Relaxed surfaces of Te3SbSAsIBi (R3m)

Miller indices refer to the conventional cell with roughly a = 4.2 Å, c = 50.3 Å. A slab's termination, or an adsorbate's site, needn't be the most stable one. Unless it was free, the lattice is the bulk crystal's, which may come from another functional.

A (0001) slab (1 As, 1 Bi, 1 I, 1 S, 1 Sb and 3 Te atoms), relaxed in r2SCAN+rVV10 with the first 2 atoms held:
8
Lattice="4.1387 0 0 -2.0693 3.5842 0 0 0 28.1575" pbc="T T F"
As 0 0 12.134
Te 2.069 1.195 13.649
Te 0 0 7.24
Sb 2.069 1.195 8.998
S 0 2.389 10.625
I 0 2.389 16.967
Bi 0 0 19.153
Te 2.069 1.195 20.964

A (11-20) slab (6 As, 6 Bi, 6 I, 6 S, 6 Sb and 18 Te atoms), relaxed in r2SCAN+rVV10 with the first 16 atoms held:
48
Lattice="7.1684 0 0 2.3895 16.8511 0 0 0 24.8067" pbc="T T F"
Te 7.168 0.066 11.369
Sb 4.779 1.837 11.369
S 2.389 3.441 11.369
As 7.168 4.971 11.369
Te 4.779 6.486 11.369
I 2.389 9.746 11.369
Bi 7.168 11.949 11.369
Te 4.779 13.764 11.369
Te 3.584 0.066 13.438
Sb 1.195 1.837 13.438
S 5.974 3.441 13.438
As 3.584 4.971 13.438
Te 1.195 6.486 13.438
I 5.974 9.746 13.438
Bi 3.584 11.949 13.438
Te 8.363 13.764 13.438
I 2.475 10.036 6.842
Bi 7.049 12.221 7.047
Te 4.638 13.809 7.005
Te 0.153 0.255 7.058
Sb 4.989 1.804 7.132
S 2.304 3.563 7.399
As 6.546 5.19 7.413
Te 4.424 6.722 7.386
S 5.772 3.52 8.802
I 6.134 10.011 8.755
As 3.131 4.97 8.982
Bi 3.53 12.029 9.029
Te 3.665 0.186 9.11
Sb 1.309 1.898 9.14
Te 8.029 6.534 9.243
Te 8.294 13.783 9.204
Te 4.445 6.534 15.564
Te 4.71 13.783 15.603
Te 0.081 0.186 15.697
Sb 4.893 1.898 15.667
As 6.715 4.97 15.825
Bi 7.114 12.029 15.778
S 2.188 3.52 16.005
I 2.55 10.011 16.052
S 5.888 3.563 17.407
As 2.962 5.19 17.394
Te 8.009 6.722 17.42
Te 3.738 0.255 17.748
Sb 1.405 1.804 17.674
Bi 3.465 12.221 17.759
Te 8.222 13.809 17.802
I 6.059 10.036 17.965

A (0001) slab (1 As, 1 Bi, 1 I, 1 S, 1 Sb and 3 Te atoms), relaxed in r2SCAN+rVV10 with the first 2 atoms held:
8
Lattice="4.1387 0 0 -2.0693 3.5842 0 0 0 28.0503" pbc="T T F"
Te 0 0 14.401
Sb 2.069 1.195 16.171
I 0 0 7.226
Bi 2.069 1.195 9.404
Te 0 2.389 11.223
S 0 2.389 17.79
As 0 0 19.303
Te 2.069 1.195 20.817

A (0 1 -1 14) slab (5 As, 5 Bi, 5 I, 5 S, 5 Sb and 15 Te atoms), relaxed in r2SCAN+rVV10 with the first 8 atoms held:
40
Lattice="4.1387 0 0 0 23.7429 0 0 0 25.8054" pbc="T T F"
Te 0 18.74 12.318
I 0 8.601 12.353
Sb 2.069 20.838 12.717
S 0 22.819 12.999
Bi 2.069 11.006 13.057
As 2.069 1.003 13.229
Te 0 2.92 13.448
Te 0 13.135 13.488
I 0 14.011 7.315
Te 0 23.576 7.276
Sb 2.069 1.992 7.543
Bi 2.069 16.694 7.948
S 0 3.984 7.982
Te 0 18.718 8.044
As 2.069 6.342 8.268
Te 0 8.077 8.414
I 2.069 11.258 9.907
Te 2.069 21.303 9.875
S 2.069 1.768 9.97
As 0 3.7 10.231
Sb 0 23.359 10.181
Bi 0 13.78 10.4
Te 2.069 5.538 10.799
Te 2.069 15.914 10.863
I 2.069 5.831 14.752
Te 2.069 16.295 15.107
Sb 0 18.381 15.496
Bi 0 8.344 15.587
As 0 22.523 15.777
Te 2.069 0.643 15.863
S 2.069 20.452 15.853
Te 2.069 10.406 16.123
Bi 2.069 5.136 17.71
Te 0 13.85 17.813
Sb 2.069 15.805 17.928
S 0 18.304 18.037
As 2.069 20.173 18.098
Te 0 7.197 18.448
Te 0 22.176 18.454
I 0 2.968 18.754

A (0 1 -1 11) slab (8 As, 8 Bi, 8 I, 8 S, 8 Sb and 24 Te atoms), relaxed in r2SCAN+rVV10 with the first 22 atoms held:
64
Lattice="8.2774 0 0 2.0693 21.3699 0 0 0 25.955" pbc="T T F"
I 2.069 6.951 11.299
I 6.208 6.951 11.299
Bi 4.139 9.422 11.711
Bi 8.277 9.422 11.711
Te 2.069 11.588 11.885
Te 6.208 11.588 11.885
Te 4.139 14.81 12.883
Te 8.277 14.81 12.883
Sb 2.069 16.94 13.029
Sb 6.208 16.94 13.029
Te 2.069 1.441 13.062
Te 6.208 1.441 13.062
S 4.139 18.94 13.074
S 8.277 18.94 13.074
As 2.069 20.881 13.072
As 6.208 20.881 13.072
I 4.139 4.746 14.125
I 8.277 4.746 14.125
Bi 2.069 7.218 14.538
Bi 6.208 7.218 14.538
Te 4.139 9.384 14.712
Te 8.277 9.384 14.712
Te 4.192 19.112 7.268
Te 8.213 19.063 7.262
Sb 6.23 21.098 7.415
S 1.722 2.058 7.543
Sb 2.068 21.281 7.457
S 6.479 2.071 7.597
As 8.255 3.435 7.753
I 4.143 9.377 8.57
I 8.278 9.368 8.57
Bi 2.071 12.066 8.921
Bi 6.213 12.071 8.928
Te 4.139 14.107 8.873
Te 8.284 14.116 8.883
Te 2.085 17.014 9.884
S 2.05 21.14 9.908
S 6.247 21.315 9.855
Te 6.205 16.982 10.144
Sb 4.094 19.066 10.248
Sb 8.333 19.055 10.239
As 6.079 1.833 10.253
As 2.124 1.879 10.324
Te 4.121 3.677 10.429
Te 8.281 3.629 10.513
S 1.974 16.981 15.662
Te 6.149 20.966 15.701
Sb 4.137 14.489 15.766
Sb 8.288 14.545 15.769
Te 2.127 20.798 15.784
Te 2.058 12.556 15.872
Te 6.197 12.573 15.907
As 8.635 18.636 15.893
As 4.294 19.087 15.87
S 6.258 17.024 16.1
Bi 8.324 4.543 17.18
Bi 4.092 4.568 17.17
Te 2.065 6.8 17.518
Te 6.212 6.637 17.592
I 6.212 2.281 17.714
As 6.274 17.332 18.333
Te 8.571 18.64 18.53
Te 4.388 19.225 18.506
I 2.043 2.794 18.86
